Relaxed structures from a DFT study of Ga on P's site at the perfect screw dislocation in InP (F-43m)

They can include metastable forms and reference structures, such as a clean host or a free molecule. Learned potentials proposed many of the starting structures, and made any amorphous part.

Carriers that the clean core traps (288 In and 288 P atoms, charge +2), relaxed in r2SCAN:
576
Lattice="22.1075 -20.4519 2.0873 21.4886 20.4519 -2.0897 0 0 16.707" pbc="T T T"
In 31.322 10.643 -1.024
P 14.399 9.716 -0.797
P 28.896 9.848 -0.801
In 14.39 7.161 -0.704
P 26.494 6.428 -0.61
P 21.649 9.803 -0.576
In 16.805 10.586 -0.64
In 24.058 10.675 -0.619
P 16.805 13.143 -0.607
In 26.46 14.109 -0.644
P 19.251 6.372 -0.547
In 21.657 7.245 -0.526
P 24.05 13.235 -0.546
In 19.208 14.019 -0.515
In 19.279 3.82 -0.383
P 19.188 16.574 -0.349
In 21.584 17.46 -0.331
In 17.096 0.403 -0.043
In 42.374 0.418 0.023
P 21.498 20.007 -0.026
In 6.022 0.5 0.103
In 31.264 0.558 0.18
P 26.754 -3.797 0.413
In 14.694 -3.076 0.416
P 5.917 3.039 0.417
In 29.168 -2.922 0.515
In 37.413 3.747 0.45
P 35.013 2.825 0.632
P 12.344 -4.046 0.739
In 8.325 3.852 0.68
In 12.283 -6.565 0.822
P 8.328 6.419 0.786
P 31.632 -7.215 0.861
In 32.557 7.23 0.92
P 10.749 9.779 1.02
P 32.551 9.792 1.029
In 10.745 7.213 1.133
P 9.836 -7.249 1.182
In 34.031 -6.372 1.236
P 30.117 6.499 1.249
In 13.173 10.585 1.25
P 33.994 -3.779 1.336
In 30.128 3.968 1.323
In 27.693 10.701 1.319
P 13.228 2.889 1.38
P 15.615 6.334 1.419
P 27.694 13.265 1.408
P 11.147 -0.612 1.521
In 18.024 7.199 1.527
In 25.283 7.28 1.484
P 18.019 9.756 1.463
P 25.279 9.839 1.457
In 20.426 10.629 1.515
In 15.583 13.997 1.467
P 4.942 -3.782 1.639
In 36.434 -3.034 1.635
In 7.34 -2.876 1.559
P 27.745 3.019 1.628
In 15.624 3.776 1.583
P 22.876 6.404 1.567
P 20.417 13.186 1.571
In 22.823 14.061 1.561
P 20.496 2.964 1.735
In 22.895 3.848 1.728
P 22.791 16.616 1.741
P 36.257 -0.488 1.975
In 13.455 0.381 2.005
In 27.707 0.458 1.982
P 18.2 -0.467 2.113
P 25.337 -0.416 2.064
In 20.591 0.419 2.063
In 38.694 0.383 2.086
In 2.385 0.457 2.079
P 7.235 -0.353 2.17
P 20.808 -17.486 2.408
In 23.207 -16.598 2.414
P 23.102 -3.835 2.394
In 18.279 -3.018 2.39
P 15.881 -3.893 2.53
In 25.503 -2.953 2.451
P 38.651 2.921 2.506
In 4.717 3.88 2.522
P 23.182 -14.042 2.57
In 18.328 -13.262 2.61
In 25.589 -13.173 2.649
In 20.734 -9.826 2.621
P 20.727 -7.265 2.565
In 23.132 -6.391 2.574
P 15.919 -14.14 2.715
P 18.327 -10.7 2.675
P 25.59 -10.611 2.677
P 28.005 -7.175 2.726
In 15.891 -6.45 2.671
P 30.464 -3.753 2.711
In 11.034 -3.019 2.698
In 27.998 -9.736 2.819
P 9.551 3.128 2.841
In 33.792 3.771 2.829
In 13.486 -9.858 2.889
P 13.488 -7.303 2.925
In 30.428 -6.328 2.909
P 33.785 6.339 2.953
In 9.481 0.591 3.086
In 31.285 0.588 3.139
In 31.331 10.67 3.155
P 35.286 -7.311 3.3
In 8.626 -6.331 3.314
P 11.982 6.347 3.272
P 31.355 3.122 3.382
In 11.986 3.776 3.395
In 28.907 7.296 3.381
P 14.382 9.758 3.384
P 28.907 9.854 3.387
P 8.66 -3.756 3.513
In 32.841 -3.019 3.526
In 14.392 7.195 3.475
In 16.797 10.602 3.537
In 26.458 14.098 3.526
P 19.243 6.354 3.631
P 26.498 6.438 3.568
In 21.649 7.234 3.648
P 21.646 9.792 3.6
In 24.054 10.666 3.558
P 16.79 13.161 3.569
P 24.049 13.224 3.628
P 37.681 -3.899 3.695
P 16.852 2.916 3.719
In 26.521 3.882 3.701
In 19.198 14.03 3.664
In 40.079 -3.02 3.833
In 3.702 -2.949 3.772
P 24.121 3.004 3.828
In 19.259 3.797 3.797
P 19.167 16.587 3.832
In 21.568 17.47 3.853
P 40 -0.47 4.11
P 29.039 -0.357 4.053
In 16.89 0.379 4.139
In 24.186 0.458 4.145
P 3.534 -0.414 4.161
P 21.81 -0.442 4.162
In 35.262 0.381 4.22
In 42.39 0.419 4.16
In 5.905 0.459 4.244
P 21.463 20.018 4.163
P 14.453 -0.487 4.251
P 24.426 -17.449 4.483
In 19.57 -16.651 4.517
P 19.498 -3.872 4.486
In 21.895 -2.99 4.465
P 26.744 -3.78 4.586
In 14.629 -3.034 4.592
P 5.941 3.022 4.596
In 37.429 3.778 4.647
P 19.553 -14.092 4.684
P 26.802 -14.017 4.742
In 21.96 -13.212 4.664
P 21.956 -10.651 4.712
P 17.116 -7.302 4.744
P 24.361 -7.216 4.68
In 19.518 -6.429 4.651
In 29.144 -2.879 4.668
P 32.952 -0.614 4.703
In 14.713 -13.283 4.839
In 17.119 -9.859 4.777
In 24.365 -9.778 4.752
In 26.77 -6.342 4.782
P 35.032 2.888 4.846
In 29.209 -13.166 4.929
P 14.714 -10.728 4.932
P 29.208 -10.61 4.922
P 12.19 -3.777 4.889
In 8.323 3.967 4.902
P 31.636 -7.247 5.04
In 12.229 -6.371 4.99
P 8.314 6.501 4.976
In 32.548 7.214 5.087
In 31.629 -9.806 5.156
P 10.751 9.792 5.2
P 32.547 9.778 5.198
In 10.753 7.229 5.309
P 9.831 -7.214 5.364
In 34.085 -6.567 5.403
P 30.13 6.417 5.435
P 34.147 -4.048 5.485
In 30.131 3.85 5.542
In 13.172 10.592 5.467
In 27.681 10.703 5.493
P 13.21 2.826 5.591
P 15.607 6.312 5.589
P 18.017 9.752 5.632
P 25.273 9.831 5.635
P 27.675 13.259 5.59
In 7.364 -2.922 5.71
P 22.871 6.404 5.743
In 18.016 7.191 5.7
In 25.278 7.272 5.663
In 20.426 10.628 5.688
P 20.422 13.187 5.74
In 15.581 13.988 5.662
In 22.829 14.066 5.733
P 4.951 -3.799 5.808
In 36.499 -3.079 5.809
P 27.721 3.037 5.806
In 15.609 3.747 5.769
P 20.497 2.964 5.907
In 22.897 3.85 5.899
P 22.805 16.624 5.906
In 9.457 0.555 6.042
In 27.827 0.498 6.122
P 18.193 -0.481 6.208
P 36.569 -0.538 6.177
P 25.425 -0.394 6.242
In 20.575 0.416 6.2
P 7.118 -0.414 6.295
In 38.9 0.399 6.267
In 2.367 0.457 6.292
In 13.349 0.343 6.438
In 18.264 -3.026 6.548
P 20.805 -17.488 6.577
In 23.203 -16.605 6.583
P 23.118 -3.824 6.581
In 25.52 -2.935 6.638
P 23.183 -14.048 6.744
P 20.735 -7.257 6.749
P 15.869 -3.909 6.661
P 38.687 2.925 6.679
In 4.712 3.879 6.674
In 18.336 -13.248 6.79
In 25.589 -13.174 6.826
In 20.74 -9.817 6.802
In 15.887 -6.465 6.83
In 23.142 -6.383 6.755
P 15.929 -14.116 6.907
P 18.333 -10.688 6.859
P 25.584 -10.616 6.852
P 27.99 -7.201 6.896
P 30.413 -3.794 6.851
In 13.48 -9.866 7.024
In 27.996 -9.761 6.99
P 13.475 -7.307 7.02
P 32.95 -0.615 6.965
P 9.54 2.99 6.969
In 33.746 3.781 7.031
In 30.405 -6.354 7.072
In 11.039 -3.128 7.13
P 33.769 6.347 7.135
In 31.322 10.643 7.33
In 32.844 -3.13 7.449
P 11.968 6.339 7.443
In 8.605 -6.352 7.506
In 11.937 3.774 7.546
In 28.897 7.297 7.526
P 35.276 -7.304 7.558
P 11.145 -0.611 7.612
P 31.346 2.993 7.61
In 14.39 7.161 7.65
P 14.399 9.716 7.557
P 28.896 9.848 7.552
P 8.61 -3.792 7.727
P 26.494 6.428 7.744
In 16.805 10.586 7.714
In 24.058 10.675 7.734
P 16.805 13.143 7.747
In 26.46 14.109 7.71
P 19.251 6.372 7.807
In 21.657 7.245 7.827
P 21.649 9.803 7.778
P 24.05 13.235 7.807
In 19.208 14.019 7.838
P 37.671 -3.91 7.918
In 3.718 -2.936 7.939
P 16.884 2.931 7.899
In 26.513 3.872 7.904
In 40.066 -3.026 8.03
P 24.109 3.002 8.004
In 19.279 3.82 7.971
P 19.188 16.574 8.004
In 21.584 17.46 8.023
In 35.156 0.342 8.14
P 3.622 -0.396 8.335
P 21.773 -0.435 8.327
P 28.924 -0.414 8.284
In 17.096 0.403 8.311
In 24.167 0.453 8.287
P 21.498 20.007 8.327
P 14.766 -0.534 8.402
P 39.994 -0.482 8.371
In 42.374 0.418 8.377
In 6.022 0.5 8.457
In 31.264 0.558 8.532
In 21.877 -2.983 8.636
P 24.417 -17.446 8.662
In 19.592 -16.633 8.696
P 19.476 -3.864 8.658
In 21.969 -13.208 8.838
In 19.506 -6.422 8.827
P 26.755 -3.797 8.767
In 14.694 -3.076 8.77
P 5.917 3.039 8.771
In 37.413 3.747 8.804
P 19.564 -14.081 8.86
P 26.805 -14.014 8.92
P 21.961 -10.65 8.888
In 24.369 -9.78 8.931
P 17.098 -7.29 8.923
P 24.363 -7.221 8.859
In 29.168 -2.923 8.869
In 14.698 -13.26 9.019
In 17.105 -9.852 8.956
In 26.772 -6.353 8.958
P 35.013 2.825 8.986
In 8.325 3.852 9.034
In 29.207 -13.143 9.139
P 14.689 -10.696 9.11
P 29.214 -10.588 9.112
P 12.344 -4.046 9.092
P 8.328 6.419 9.14
P 31.632 -7.215 9.214
In 12.283 -6.565 9.175
In 31.641 -9.784 9.337
In 32.557 7.23 9.274
P 10.749 9.778 9.373
P 32.551 9.792 9.383
P 9.836 -7.249 9.536
In 10.745 7.213 9.487
In 34.031 -6.373 9.589
P 30.117 6.499 9.602
In 13.173 10.585 9.604
P 33.994 -3.779 9.689
P 13.228 2.889 9.734
In 30.128 3.968 9.676
In 27.693 10.701 9.673
P 15.615 6.334 9.772
In 25.283 7.28 9.838
P 18.019 9.756 9.817
P 25.279 9.839 9.81
P 27.694 13.265 9.762
In 15.583 13.997 9.82
In 7.34 -2.876 9.913
P 11.147 -0.613 9.875
In 15.624 3.776 9.937
P 22.876 6.404 9.921
In 18.024 7.199 9.88
In 20.426 10.629 9.868
P 20.417 13.186 9.925
In 22.823 14.061 9.914
P 4.942 -3.782 9.992
In 36.434 -3.034 9.988
P 27.745 3.019 9.982
P 20.496 2.964 10.089
In 22.895 3.848 10.081
P 22.791 16.616 10.095
P 36.257 -0.488 10.328
In 27.707 0.458 10.336
P 25.336 -0.416 10.417
In 13.455 0.381 10.359
In 20.591 0.419 10.416
In 38.694 0.383 10.44
In 2.385 0.457 10.432
P 18.2 -0.467 10.467
P 7.235 -0.353 10.524
P 23.102 -3.835 10.747
In 18.279 -3.018 10.744
P 20.808 -17.486 10.761
In 23.207 -16.598 10.767
In 25.503 -2.953 10.805
P 23.182 -14.042 10.923
P 20.727 -7.265 10.919
In 23.132 -6.391 10.927
P 15.881 -3.893 10.883
P 38.65 2.922 10.86
In 4.717 3.88 10.876
In 18.328 -13.262 10.964
In 25.589 -13.173 11.002
P 18.327 -10.7 11.028
P 25.59 -10.611 11.03
In 20.734 -9.826 10.975
In 15.891 -6.45 11.025
P 15.919 -14.14 11.068
P 28.006 -7.175 11.079
P 30.464 -3.753 11.064
In 11.035 -3.019 11.052
In 13.486 -9.858 11.242
In 27.998 -9.736 11.172
P 9.551 3.128 11.195
In 33.792 3.771 11.183
P 13.488 -7.303 11.278
In 30.428 -6.328 11.263
P 33.785 6.339 11.306
In 9.481 0.591 11.44
In 31.286 0.587 11.491
In 31.331 10.67 11.508
P 11.982 6.347 11.625
P 35.286 -7.311 11.654
In 8.626 -6.331 11.668
P 31.355 3.122 11.735
In 11.986 3.776 11.748
In 28.907 7.296 11.735
P 14.382 9.758 11.737
P 28.907 9.854 11.741
In 14.392 7.195 11.829
P 8.66 -3.756 11.866
In 32.841 -3.019 11.879
P 26.498 6.438 11.921
In 16.797 10.602 11.89
In 24.054 10.666 11.911
P 16.79 13.161 11.923
In 26.458 14.098 11.879
P 37.681 -3.899 12.049
P 19.243 6.354 11.984
In 21.649 7.234 12.002
P 21.646 9.792 11.954
P 24.049 13.224 11.981
In 19.198 14.03 12.017
In 3.702 -2.949 12.126
P 16.852 2.916 12.072
In 26.521 3.882 12.055
In 40.079 -3.02 12.187
P 24.121 3.004 12.182
In 19.259 3.797 12.151
P 19.167 16.587 12.186
In 21.568 17.47 12.206
P 29.039 -0.356 12.407
P 40 -0.47 12.464
P 3.534 -0.414 12.514
P 21.81 -0.442 12.515
In 16.89 0.379 12.492
In 42.39 0.419 12.514
In 24.186 0.458 12.498
P 21.463 20.018 12.517
P 14.453 -0.487 12.604
In 35.262 0.381 12.574
In 5.905 0.459 12.597
P 24.426 -17.449 12.837
P 19.498 -3.872 12.839
In 21.895 -2.99 12.819
In 19.57 -16.651 12.87
P 26.744 -3.78 12.939
In 14.63 -3.034 12.945
P 5.941 3.022 12.95
P 19.553 -14.092 13.037
In 21.96 -13.212 13.017
P 24.361 -7.216 13.034
In 19.518 -6.429 13.005
In 29.143 -2.879 13.021
In 37.429 3.778 13
P 26.802 -14.017 13.096
P 21.956 -10.651 13.065
In 17.119 -9.859 13.13
In 24.365 -9.778 13.106
P 17.116 -7.302 13.097
In 26.77 -6.342 13.135
P 32.952 -0.613 13.056
In 14.713 -13.283 13.192
P 12.19 -3.777 13.242
P 35.032 2.888 13.2
In 29.209 -13.166 13.282
P 14.714 -10.728 13.286
P 29.208 -10.61 13.275
In 12.229 -6.371 13.344
In 8.323 3.968 13.256
P 8.314 6.501 13.33
P 31.636 -7.247 13.393
In 32.548 7.213 13.441
In 31.629 -9.806 13.509
P 10.751 9.792 13.553
P 32.547 9.778 13.552
P 9.831 -7.214 13.717
In 10.753 7.229 13.662
In 34.085 -6.566 13.757
P 34.146 -4.048 13.838
P 30.13 6.416 13.789
In 13.173 10.592 13.82
In 27.681 10.703 13.847
P 13.21 2.826 13.944
In 30.131 3.85 13.895
P 15.607 6.312 13.942
P 27.675 13.259 13.943
In 25.278 7.272 14.016
P 18.017 9.752 13.985
P 25.273 9.831 13.988
In 20.426 10.628 14.041
In 15.581 13.988 14.016
In 7.364 -2.922 14.064
In 15.609 3.747 14.123
P 22.871 6.404 14.097
In 18.016 7.191 14.054
P 20.422 13.187 14.094
In 22.829 14.066 14.086
P 4.951 -3.799 14.161
In 36.499 -3.079 14.163
P 27.721 3.037 14.16
P 20.497 2.964 14.261
In 22.897 3.85 14.252
P 22.805 16.624 14.26
In 9.457 0.555 14.395
P 36.569 -0.538 14.531
In 27.827 0.498 14.476
P 18.193 -0.481 14.562
P 7.118 -0.414 14.649
P 25.425 -0.394 14.596
In 20.575 0.416 14.554
In 38.9 0.399 14.62
In 2.367 0.457 14.645
In 13.349 0.343 14.792
P 20.805 -17.489 14.931
In 23.203 -16.605 14.937
P 23.118 -3.824 14.935
In 18.264 -3.026 14.901
P 15.869 -3.909 15.015
In 25.52 -2.935 14.992
P 38.687 2.925 15.033
In 4.712 3.879 15.027
P 23.183 -14.048 15.097
In 18.336 -13.248 15.144
P 20.735 -7.257 15.103
In 23.142 -6.383 15.109
In 25.589 -13.174 15.179
P 18.333 -10.688 15.213
P 25.584 -10.616 15.206
In 20.74 -9.817 15.155
P 27.99 -7.201 15.249
In 15.887 -6.465 15.184
P 30.413 -3.794 15.204
P 15.929 -14.116 15.261
In 27.996 -9.761 15.344
P 32.949 -0.614 15.319
P 9.54 2.99 15.322
In 13.48 -9.866 15.378
P 13.475 -7.307 15.374
In 30.405 -6.354 15.426
In 33.746 3.781 15.385
In 11.039 -3.128 15.483
P 33.769 6.347 15.488
In 32.844 -3.13 15.802
P 11.968 6.34 15.797
P 35.276 -7.304 15.911
In 8.605 -6.352 15.86
In 11.937 3.774 15.9
In 28.897 7.297 15.88
P 11.145 -0.612 15.965
P 31.346 2.992 15.963
P 8.61 -3.792 16.08
P 37.671 -3.91 16.272
In 3.718 -2.936 16.293
P 16.884 2.931 16.253
In 26.513 3.872 16.258
In 40.066 -3.026 16.384
P 24.109 3.002 16.358
In 35.156 0.342 16.494
P 28.924 -0.413 16.637
In 24.167 0.453 16.64
P 39.994 -0.482 16.725
P 3.622 -0.396 16.689
P 21.773 -0.435 16.68
P 14.766 -0.534 16.755
P 24.417 -17.446 17.015
In 19.592 -16.633 17.049
P 19.476 -3.864 17.012
In 21.877 -2.983 16.989
P 19.564 -14.081 17.214
In 21.969 -13.208 17.192
P 21.961 -10.65 17.242
P 24.363 -7.221 17.213
In 19.506 -6.422 17.181
P 26.805 -14.014 17.274
In 17.105 -9.852 17.309
In 24.369 -9.78 17.285
P 17.098 -7.29 17.277
In 26.772 -6.353 17.311
In 14.698 -13.26 17.373
In 29.207 -13.143 17.492
P 14.689 -10.696 17.463
P 29.214 -10.587 17.465
In 31.641 -9.784 17.691
